Relaxed structures: Fm-3m PbTe(100) on Fm-3m KBr(100)

1 cell of PbTe(100) on 1 of KBr(100), with [01-1] along [011]; the film is strained by +0.6% and +0.6% in the plane and +0.2% along its normal. The learned potential PET-MAD placed the film on the substrate, for up to three pairs of terminations. DFT then relaxed up to 6 Å on each side of the interface, with the rest of the substrate held and the rest of the film rigid, and the same atoms of each slab alone.

The interface (6 Br, 6 K, 7 Pb and 7 Te atoms), relaxed in r2SCAN+rVV10:
26
Lattice="4.6282 0 0 0 4.6282 0 0 0 53.76" pbc="T T F"
K 2.315 2.314 7.247
Br 0 4.626 7.231
K 0.012 0.008 10.501
Br 2.309 2.313 10.512
Br 0 0 13.782
K 2.314 2.314 13.782
K 0 0 17.054
Br 2.314 2.314 17.054
K 2.32 2.307 20.346
Br 0.005 4.621 20.316
Br 2.295 2.294 23.642
K 4.609 4.608 23.58
Te 4.594 4.59 27.029
Pb 2.282 2.29 27.078
Te 2.279 2.275 30.203
Pb 4.594 4.594 30.183
Pb 2.274 2.28 33.478
Te 4.588 4.595 33.478
Te 2.274 2.28 36.738
Pb 4.588 4.595 36.738
Pb 2.274 2.28 39.997
Te 4.588 4.595 39.997
Te 2.273 2.276 43.291
Pb 4.591 4.596 43.389
Pb 2.268 2.292 46.36
Te 4.583 4.596 46.507

The strained slab of Fm-3m PbTe(100) alone (7 Pb and 7 Te atoms), relaxed in r2SCAN+rVV10:
14
Lattice="4.6282 0 0 0 4.6282 0 0 0 33.6" pbc="T T F"
Te 4.575 4.602 7.051
Pb 2.257 2.295 7.216
Pb 4.578 4.603 10.164
Te 2.263 2.288 10.263
Pb 2.266 2.284 13.539
Te 4.58 4.598 13.539
Te 2.266 2.284 16.799
Pb 4.58 4.598 16.799
Pb 2.266 2.284 20.058
Te 4.58 4.598 20.058
Te 2.265 2.279 23.352
Pb 4.584 4.6 23.45
Pb 2.26 2.296 26.421
Te 4.576 4.6 26.568
